Relaxed point defects in InAl3N4 (I-42m)

Each is one defect in a periodic cell, named by the atoms that it adds and removes. Nearby atoms may have rearranged, and its site needn't be the most stable one. Unless it was free, the lattice is the bulk crystal's, which may come from another functional.

Al in place of one N atom (Al31In10N39, charge -3, atomic moments summing to 0.5 μB), loosely relaxed in r2SCAN:
80
Lattice="4.5342 0 8.9723 -9.0684 4.5342 0 -4.5342 -9.0684 0" pbc="T T T"
Al -6.76 -2.315 0.032
Al -2.247 -2.244 0.025
In -4.536 -0.013 0.026
Al -6.835 2.199 0.026
In -4.361 -4.754 0.058
In -9.268 -4.389 0.058
In -13.383 -4.274 0.105
In -9.3 -0.258 0.058
N -5.911 -5.716 1.235
N -3.286 -3.267 1.248
N -5.771 -1.254 1.245
N -1.202 -1.222 1.184
N -7.885 1.145 1.198
N -3.271 1.215 1.212
N -5.743 3.161 1.233
N -7.849 -3.255 1.264
Al -11.528 -2.427 1.346
N -10.235 -1.156 1.849
Al -2.217 -0.014 2.201
Al -4.491 2.221 2.241
Al -9.055 2.282 2.206
Al -4.657 -6.681 2.303
Al -11.21 -4.617 2.303
Al -6.85 -4.503 2.28
Al -4.55 -2.275 2.274
Al -6.814 -0.019 2.265
Al -2.308 -4.402 2.432
Al -8.967 -2.292 2.466
N -8.035 -5.615 3.313
N -5.607 -3.478 3.338
N -0.997 -3.378 3.34
N -3.492 -1.009 3.258
N 1.054 -1.038 3.274
N -5.543 1.019 3.273
N -1.04 1.011 3.291
N -3.615 -5.418 3.384
N -9.974 -3.591 3.436
N -7.94 -1.01 3.416
In -2.346 -6.82 4.363
Al -0.018 -4.505 4.498
In -2.23 -2.185 4.513
Al -4.507 0.012 4.467
Al 0.025 0.002 4.482
In -2.272 2.196 4.507
In -6.786 2.273 4.471
Al -9.035 -4.637 4.577
Al -4.582 -4.464 4.598
In -6.789 -2.273 4.639
N -1.146 -5.554 5.598
N -3.506 -8.052 5.699
N -5.57 -5.649 5.672
N -8.061 -3.581 5.74
N -3.437 -3.444 5.691
N 1.018 -3.423 5.664
N -5.496 -0.973 5.682
N -0.999 -0.989 5.742
N -3.511 0.995 5.733
N -5.563 3.448 5.758
Al -0.166 -6.834 6.59
Al -6.78 0.097 6.642
Al -4.523 -6.803 6.749
Al -6.835 -4.687 6.685
Al -2.276 -4.53 6.75
Al -4.43 -2.201 6.694
Al 0 -2.277 6.768
Al -2.252 0.004 6.783
Al 2.258 -0.012 6.754
Al -4.539 2.228 6.809
N -5.651 -3.435 7.321
N -7.982 -1.141 7.265
N -1.33 -7.791 7.721
N -3.37 -5.708 7.796
N -1.178 -3.362 7.819
N -3.211 -1.262 7.798
N 1.232 -1.246 7.785
N -5.806 1.246 7.79
N -1.221 1.23 7.782
N -3.284 3.215 7.771
Al -6.806 -2.254 8.077
Al -2.318 -6.764 8.962

In in place of one N atom (Al30In11N39, charge +2, atomic moments summing to 1.2 μB), relaxed in r2SCAN:
80
Lattice="4.5342 0 8.9723 -9.0684 4.5342 0 -4.5342 -9.0684 0" pbc="T T T"
In -4.563 -4.539 0.003
Al -2.282 -2.269 0.002
N -10.184 -5.922 1.199
N -5.942 -5.662 1.198
N -7.886 -3.258 1.191
N -3.319 -3.29 1.198
N -10.434 -1.337 1.163
N -5.785 -1.254 1.206
N -1.204 -1.241 1.201
N -7.811 1.223 1.206
N -3.243 1.188 1.189
In -3.059 -7.573 1.476
Al -2.324 -4.503 2.228
Al -9.073 -2.283 2.25
Al -4.557 -2.271 2.241
Al -6.792 -0.021 2.241
Al -2.26 -0.028 2.235
Al -9.048 2.244 2.225
Al -6.911 -4.449 2.263
Al -4.437 2.161 2.253
Al -4.976 -6.505 2.512
Al -11.011 -4.934 2.509
N -1.029 -3.539 3.21
N -8.058 -5.585 3.308
N -3.556 -5.497 3.302
N -10.016 -3.535 3.347
N -5.602 -3.502 3.283
N 1.057 -1.104 3.317
N -8.066 -1.03 3.252
N -3.505 -1.049 3.259
N -5.542 0.992 3.278
N -1.105 1.029 3.335
In -2.227 -2.272 4.439
In -2.302 -6.811 4.49
Al -4.559 -4.471 4.528
Al -0.027 -4.541 4.454
In -6.826 -2.248 4.501
Al -4.519 -0.032 4.479
Al 0.003 -0.009 4.484
Al -9.019 -4.555 4.575
In -6.766 2.192 4.553
In -2.341 2.251 4.603
N -3.518 -8.055 5.682
N -5.55 -5.567 5.69
N -1.048 -5.56 5.659
N -8.025 -3.506 5.743
N -3.46 -3.491 5.659
N 0.984 -3.507 5.672
N -5.562 -1.02 5.7
N -1.024 -1.037 5.683
N -3.54 0.976 5.736
N -5.547 3.49 5.738
Al -4.436 -2.249 6.642
Al -4.531 -6.815 6.719
Al -0.035 -6.788 6.689
Al -6.778 -4.549 6.716
Al -2.268 -4.536 6.711
Al -0.019 -2.271 6.727
Al -2.248 -0.021 6.726
Al 2.238 -0.007 6.717
Al -6.811 0.072 6.657
Al -4.53 2.234 6.752
N -5.653 -3.319 7.617
N -7.874 -1.144 7.629
N -1.272 -7.803 7.725
N -3.304 -5.776 7.729
N 1.243 -1.258 7.748
N -1.228 1.217 7.74
N -3.253 3.259 7.748
N -1.254 -3.301 7.754
N -3.286 -1.244 7.76
N -5.786 1.227 7.776
Al -6.563 -2.033 8.472
In -4.58 4.495 8.84
Al -2.302 -6.796 8.95
In -4.534 -4.55 8.961
Al -2.272 -2.274 8.966
In -4.498 0.016 8.961
In 0.001 -0.024 8.965
Al -2.232 2.226 8.962

In in place of one N atom (Al30In11N39, charge +4), loosely relaxed in r2SCAN:
80
Lattice="4.5342 0 8.9723 -9.0684 4.5342 0 -4.5342 -9.0684 0" pbc="T T T"
In -13.59 -4.526 0.006
Al -2.274 -2.257 0
N -10.192 -5.906 1.15
N -5.924 -5.674 1.156
N -7.884 -3.26 1.171
N -3.307 -3.283 1.201
N -10.388 -1.304 1.157
N -5.789 -1.254 1.206
N -1.205 -1.24 1.217
N -7.812 1.236 1.209
N -3.243 1.185 1.179
In -2.854 -7.369 1.792
Al -2.283 -4.463 2.205
Al -6.911 -4.443 2.223
Al -4.551 -2.265 2.232
Al -9.025 -2.246 2.217
Al -6.79 -0.014 2.234
Al -2.279 -0.041 2.232
Al -9.063 2.235 2.227
Al -4.44 2.151 2.22
Al -5.116 -6.482 2.536
Al -11.004 -5.088 2.52
N -3.525 -5.659 3.185
N -10.183 -3.512 3.204
N -1.027 -3.544 3.232
N -8.088 -5.56 3.266
N -5.572 -3.551 3.251
N 1.039 -1.079 3.303
N -8.054 -1.037 3.257
N -3.519 -1.042 3.267
N -5.553 1.019 3.273
N -1.088 1.024 3.316
In -2.239 -2.265 4.442
Al -9.053 -4.544 4.534
Al -4.557 -4.511 4.504
In -6.795 -2.264 4.475
Al -9.08 -0.012 4.461
Al -4.538 -0.025 4.483
Al -0.008 -0.016 4.505
In -6.785 2.178 4.584
In -2.389 2.25 4.601
In -2.282 -6.804 4.653
N -3.462 -3.534 5.631
N -3.524 -8.076 5.714
N -5.562 -5.582 5.662
N -1.01 -5.554 5.693
N -8.046 -3.499 5.684
N 0.98 -3.522 5.691
N -5.569 -1.036 5.702
N -1.034 -1.041 5.682
N -3.564 0.992 5.745
N -5.561 3.513 5.707
Al -4.449 -2.282 6.627
Al -4.558 -6.827 6.727
Al -6.803 -4.547 6.692
Al -2.26 -4.532 6.721
Al -9.071 -2.27 6.713
Al -0.023 -2.266 6.73
Al -2.264 -0.028 6.715
Al -6.811 0.055 6.67
Al 2.258 -0.019 6.754
Al -4.546 2.272 6.757
N -5.694 -3.334 7.64
N -3.3 -5.795 7.708
N -3.301 -1.265 7.739
N -7.864 -1.179 7.688
N -1.254 1.211 7.734
N -1.213 -7.823 7.767
N -1.258 -3.297 7.75
N 1.241 -1.26 7.753
N -5.792 1.236 7.768
N -3.275 3.312 7.773
Al -6.51 -2.004 8.499
Al -2.3 -6.814 8.929
In -4.51 -4.557 8.927
In -4.458 0.056 8.916
Al -2.249 2.23 8.94
In -0.021 -4.507 8.964
Al -2.269 -2.264 8.954
In -0.012 -0.026 8.955

In in place of one N atom (Al30In11N39, charge -2), loosely relaxed in r2SCAN:
80
Lattice="4.5342 0 8.9723 -9.0684 4.5342 0 -4.5342 -9.0684 0" pbc="T T T"
Al -6.829 -6.791 0.009
In -4.515 -4.698 0.047
In -9.129 -4.467 0.035
Al -6.775 -2.281 0.004
Al -2.312 -2.311 0.008
In -4.517 -0.009 0.004
Al -6.742 2.291 0.018
N -10.216 -1.105 1.15
N -10.129 -5.923 1.242
N -3.361 -3.317 1.192
N -7.861 -3.219 1.213
N -1.299 -1.356 1.24
N -5.769 -1.238 1.218
N -3.234 1.173 1.212
N -7.746 1.283 1.237
In -3.244 -7.733 1.311
N -6.01 -5.645 1.258
Al -2.304 -4.521 2.214
Al -9.081 -2.219 2.235
Al -2.232 -0.037 2.249
Al -9.034 2.261 2.244
Al -6.923 -4.43 2.305
Al -4.556 -2.289 2.253
Al -6.773 0.004 2.259
Al -4.405 2.184 2.284
Al -4.867 -6.546 2.47
Al -11.055 -4.788 2.453
N -1.013 -3.527 3.246
N -5.626 -3.461 3.331
N -3.502 -1.065 3.269
N -8.027 -0.992 3.29
N -5.505 0.995 3.294
N -8.036 -5.588 3.363
N -3.57 -5.374 3.368
N -9.899 -3.507 3.389
N 1.072 -1.136 3.37
N -1.158 1.038 3.4
In -2.336 -6.832 4.343
Al -0.028 -4.539 4.484
In -2.207 -2.273 4.452
Al -4.486 -0.026 4.479
Al 0.017 0.008 4.465
In -6.752 2.197 4.543
Al -8.999 -4.543 4.599
Al -4.555 -4.417 4.578
In -6.844 -2.224 4.561
In -2.298 2.289 4.653
N -3.529 -8.026 5.673
N -1.073 -5.581 5.65
N 0.998 -3.498 5.688
N -3.437 -3.445 5.711
N -5.524 -0.986 5.69
N -0.998 -1.034 5.702
N -3.522 0.975 5.745
N -5.55 3.497 5.74
N -5.538 -5.512 5.752
N -8.017 -3.51 5.784
Al -4.501 -6.775 6.736
Al -0.039 -6.797 6.713
Al -2.26 -4.543 6.733
Al -0.012 -2.291 6.746
Al -4.421 -2.196 6.678
Al -2.212 0.004 6.729
Al 2.223 0.012 6.699
Al -6.787 0.069 6.661
Al -4.522 2.241 6.744
Al -6.781 -4.496 6.8
N -5.633 -3.227 7.608
N -7.815 -1.15 7.558
N -1.341 -7.799 7.686
N 1.24 -1.257 7.749
N -3.247 3.219 7.708
N -3.318 -5.735 7.782
N -1.214 -3.339 7.794
N -3.22 -1.21 7.765
N -5.779 1.248 7.757
N -1.201 1.246 7.757
Al -6.594 -2.032 8.674
In 4.411 -0.098 8.869
In -4.423 0.094 8.955

In in place of one N atom (Al30In11N39, charge +3, atomic moments summing to 0.6 μB), loosely relaxed in r2SCAN:
80
Lattice="4.5342 0 8.9723 -9.0684 4.5342 0 -4.5342 -9.0684 0" pbc="T T T"
Al -2.285 -2.271 0.007
N -10.17 -5.93 1.18
N -5.988 -5.635 1.157
N -3.319 -3.296 1.205
N -7.894 -3.248 1.187
N -10.4 -1.308 1.155
N -5.787 -1.258 1.209
N -1.215 -1.254 1.222
N -7.802 1.232 1.219
N -3.242 1.182 1.189
In -2.973 -7.413 1.567
Al -2.303 -4.491 2.214
Al -9.056 -2.267 2.25
Al -4.556 -2.273 2.242
Al -6.785 -0.021 2.248
Al -2.278 -0.043 2.241
Al -9.051 2.24 2.235
Al -4.439 2.155 2.25
Al -6.928 -4.436 2.253
Al -5.092 -6.514 2.454
Al -11.019 -4.948 2.453
N -3.543 -5.646 3.206
N -1.029 -3.549 3.222
N -8.069 -5.576 3.299
N -10.077 -3.519 3.313
N -5.582 -3.536 3.268
N -3.516 -1.051 3.273
N 1.057 -1.072 3.296
N -8.054 -1.034 3.262
N -5.544 0.997 3.287
N -1.095 1.024 3.318
In -2.23 -2.275 4.44
Al -4.556 -4.528 4.497
In -6.807 -2.264 4.493
Al -9.082 -0.011 4.462
Al -4.529 -0.03 4.493
Al 0.002 -0.011 4.491
In -6.769 2.21 4.547
In -2.279 -6.82 4.577
Al -9.04 -4.548 4.56
In -2.359 2.249 4.601
N -3.461 -3.535 5.627
N -3.522 -8.069 5.703
N -5.559 -5.578 5.682
N -1.023 -5.559 5.681
N -8.029 -3.506 5.723
N 0.987 -3.501 5.672
N -5.564 -1.035 5.715
N -1.028 -1.039 5.678
N -3.551 0.988 5.75
N -5.552 3.501 5.735
Al -4.433 -2.286 6.623
Al -4.549 -6.824 6.722
Al -0.013 -6.801 6.704
Al -6.79 -4.548 6.711
Al -2.264 -4.542 6.714
Al -0.021 -2.267 6.727
Al -2.254 -0.027 6.719
Al 2.248 -0.016 6.74
Al -6.814 0.078 6.654
Al -4.537 2.261 6.764
N -5.675 -3.329 7.64
N -3.312 -5.785 7.713
N -1.258 -3.3 7.748
N -3.294 -1.264 7.744
N -7.863 -1.162 7.663
N -1.246 1.211 7.74
N -1.243 -7.81 7.751
N 1.241 -1.262 7.756
N -5.788 1.229 7.778
N -3.268 3.304 7.789
Al -6.462 -1.949 8.447
Al -2.319 -6.802 8.932
In 4.49 -0.014 8.939
In -4.451 0.052 8.936
In -4.521 -4.556 8.956
In -0.035 -4.529 8.971
Al -2.271 -2.274 8.964
In -0.008 -0.025 8.965
Al -2.232 2.232 8.962

In in place of one N atom (Al30In11N39, charge +1, atomic moments summing to 0.6 μB), loosely relaxed in r2SCAN:
80
Lattice="4.5342 0 8.9723 -9.0684 4.5342 0 -4.5342 -9.0684 0" pbc="T T T"
In -4.57 -4.562 0.007
In -9.098 -4.54 0.011
Al -2.286 -2.277 0.001
In -9.036 0.009 0.001
Al -6.754 2.227 0.005
N -5.996 -5.627 1.193
N -3.33 -3.292 1.195
N -7.898 -3.243 1.199
N -10.426 -1.308 1.167
N -5.785 -1.254 1.206
N -1.205 -1.254 1.196
N -7.805 1.218 1.208
N -3.227 1.174 1.189
N -5.606 3.094 1.212
In -12.178 -3.129 1.42
Al -2.333 -4.512 2.225
Al -4.561 -2.274 2.244
Al -6.79 -0.022 2.247
Al -2.247 -0.035 2.235
Al -9.031 2.251 2.226
Al -6.931 -4.44 2.277
Al -9.095 -2.284 2.262
Al -4.417 2.143 2.269
Al -4.952 -6.523 2.42
Al -10.964 -4.875 2.464
N -1.029 -3.533 3.207
N -8.051 -5.597 3.331
N -3.572 -5.485 3.303
N -5.613 -3.491 3.291
N -3.501 -1.053 3.259
N 1.082 -1.103 3.312
N -8.064 -1.022 3.257
N -5.533 0.977 3.287
N -1.101 1.031 3.329
N -9.95 -3.532 3.413
In -2.225 -2.277 4.44
In -2.305 -6.817 4.451
Al -4.566 -4.475 4.526
Al -0.028 -4.534 4.454
In -6.838 -2.245 4.513
Al -4.512 -0.036 4.484
Al 0.014 -0.01 4.465
In -6.755 2.203 4.537
Al -9.001 -4.564 4.606
In -2.311 2.247 4.598
N -3.526 -8.049 5.669
N -5.553 -5.559 5.703
N -1.059 -5.553 5.651
N -3.468 -3.485 5.659
N 0.991 -3.501 5.668
N -5.559 -1.016 5.7
N -1.018 -1.037 5.678
N -3.529 0.976 5.735
N -8.015 -3.507 5.774
N -5.543 3.482 5.757
Al -4.441 -2.243 6.649
Al -4.529 -6.808 6.716
Al -0.044 -6.781 6.683
Al -6.773 -4.545 6.739
Al -2.278 -4.535 6.71
Al -0.018 -2.274 6.724
Al -2.242 -0.022 6.725
Al 2.225 -0.003 6.701
Al -6.807 0.072 6.656
Al -4.521 2.227 6.759
N -5.653 -3.301 7.621
N -7.87 -1.141 7.619
N -1.31 -7.786 7.691
N -3.322 -5.761 7.732
N 1.241 -1.258 7.746
N -1.225 1.217 7.738
N -1.255 -3.302 7.753
N -3.281 -1.24 7.759
N -5.783 1.225 7.777
N -3.252 3.256 7.762
Al -6.583 -2.042 8.509
In -4.63 4.504 8.804
Al -2.317 -6.782 8.946
Al -2.276 -2.278 8.969
In 0.002 -0.021 8.968

In in place of one N atom (Al30In11N39, charge -1, atomic moments summing to 0.6 μB), loosely relaxed in r2SCAN:
80
Lattice="4.5342 0 8.9723 -9.0684 4.5342 0 -4.5342 -9.0684 0" pbc="T T T"
Al -6.822 -6.785 0.002
In -4.55 -4.612 0.032
In -9.099 -4.498 0.028
Al -6.789 -2.267 0.005
Al -2.296 -2.29 0.005
In -4.511 -0.007 0.004
In -8.999 0.061 0.009
Al -6.739 2.267 0.012
N -10.119 -5.942 1.233
N -5.992 -5.626 1.24
N -3.344 -3.297 1.196
N -7.871 -3.22 1.212
N -1.256 -1.309 1.215
N -10.293 -1.171 1.175
N -5.769 -1.237 1.215
N -3.221 1.179 1.207
N -7.763 1.265 1.227
In -3.267 -7.795 1.377
Al -2.307 -4.499 2.233
Al -2.223 -0.028 2.244
Al -9.023 2.273 2.235
Al -6.923 -4.426 2.301
Al -4.554 -2.275 2.254
Al -9.083 -2.234 2.252
Al -6.774 0.003 2.255
Al -4.398 2.169 2.285
Al -4.861 -6.491 2.471
Al -10.982 -4.811 2.47
N -1.009 -3.508 3.238
N -5.624 -3.458 3.324
N -3.494 -1.055 3.266
N -8.037 -0.991 3.279
N -5.511 0.99 3.295
N -8.032 -5.59 3.358
N -3.561 -5.361 3.371
N -9.889 -3.511 3.41
N 1.09 -1.114 3.352
N -1.122 1.051 3.371
In -2.325 -6.82 4.357
Al -0.027 -4.529 4.476
In -2.216 -2.269 4.458
In -6.85 -2.225 4.547
Al -4.496 -0.035 4.485
Al 0.021 0.009 4.466
In -6.753 2.194 4.547
Al -8.986 -4.55 4.615
Al -4.56 -4.412 4.577
In -2.291 2.274 4.639
N -1.067 -5.566 5.649
N -3.523 -8.024 5.663
N -5.537 -5.519 5.742
N 0.999 -3.506 5.693
N -3.456 -3.439 5.716
N -5.544 -0.996 5.703
N -1 -1.029 5.694
N -3.519 0.966 5.735
N -5.544 3.488 5.747
N -8.01 -3.503 5.796
Al -4.5 -6.782 6.729
Al -0.047 -6.787 6.711
Al -2.266 -4.533 6.724
Al -0.01 -2.278 6.738
Al -4.442 -2.202 6.695
Al -2.22 -0.002 6.734
Al 2.222 0.011 6.691
Al -6.799 0.058 6.683
Al -4.52 2.219 6.743
Al -6.775 -4.515 6.791
N -5.65 -3.25 7.649
N -7.844 -1.153 7.625
N -1.342 -7.792 7.676
N 1.243 -1.253 7.746
N -3.239 3.202 7.702
N -3.308 -5.741 7.768
N -1.233 -3.31 7.776
N -3.245 -1.207 7.774
N -5.78 1.236 7.769
N -1.197 1.237 7.751
Al -6.621 -2.064 8.674
In -4.639 4.447 8.789
